Relaxed crystal structures

Sr2MgTeO6 (Fm-3m), relaxed in r2SCAN:
{"group": "Fm-3m", "cell": {"a": 7.922}, "sites": [["Sr", "8c", 0.25, 0.25, 0.25], ["Mg", "4a", 0, 0, 0], ["Te", "4b", 0.5, 0.5, 0.5], ["O", "24e", 0.2585, 0, 0]]}

Sr2BeTeO6 (Fm-3m), relaxed in r2SCAN:
{"group": "Fm-3m", "cell": {"a": 7.674}, "sites": [["Sr", "8c", 0.25, 0.25, 0.25], ["Be", "4a", 0, 0, 0], ["Te", "4b", 0.5, 0.5, 0.5], ["O", "24e", 0.2495, 0, 0]]}

Sr3Al2Te2O12 (P-4m2), relaxed in r2SCAN:
{"group": "P-4m2", "cell": {"a": 5.4, "c": 7.723}, "sites": [["Sr", "1b", 0.5, 0.5, 0], ["Sr", "1c", 0.5, 0.5, 0.5], ["Sr", "1d", 0, 0, 0.5], ["Al", "2g", 0, 0.5, 0.2393], ["Te", "2g", 0, 0.5, 0.756], ["O", "2g", 0, 0.5, -0.0008], ["O", "2g", 0, 0.5, 0.5035], ["O", "8l", 0.2552, 0.2563, 0.2569]]}

SrAl2ThO6 (P4/mmm), relaxed in r2SCAN:
{"group": "P4/mmm", "cell": {"a": 5.34, "c": 3.751}, "sites": [["Th", "1a", 0, 0, 0], ["Sr", "1c", 0.5, 0.5, 0], ["Al", "2e", 0, 0.5, 0.5], ["O", "2f", 0, 0.5, 0], ["O", "4k", 0.2383, 0.2383, 0.5]]}

SrAl2ThO6 (I4/mmm), relaxed in r2SCAN:
{"group": "I4/mmm", "cell": {"a": 7.582, "c": 7.5}, "sites": [["Sr", "4c", 0, 0.5, 0], ["Al", "8f", 0.25, 0.25, 0.25], ["Th", "2a", 0, 0, 0], ["Th", "2b", 0, 0, 0.5], ["O", "8h", 0.2266, 0.2266, 0], ["O", "16n", 0, 0.2399, 0.2719]]}

SrAl2ThO6 (I4/mmm), relaxed in PBEsol:
{"group": "I4/mmm", "cell": {"a": 7.567, "c": 7.475}, "sites": [["Sr", "4c", 0, 0.5, 0], ["Al", "8f", 0.25, 0.25, 0.25], ["Th", "2a", 0, 0, 0], ["Th", "2b", 0, 0, 0.5], ["O", "8h", 0.2243, 0.2243, 0], ["O", "16n", 0, 0.2399, 0.2742]]}
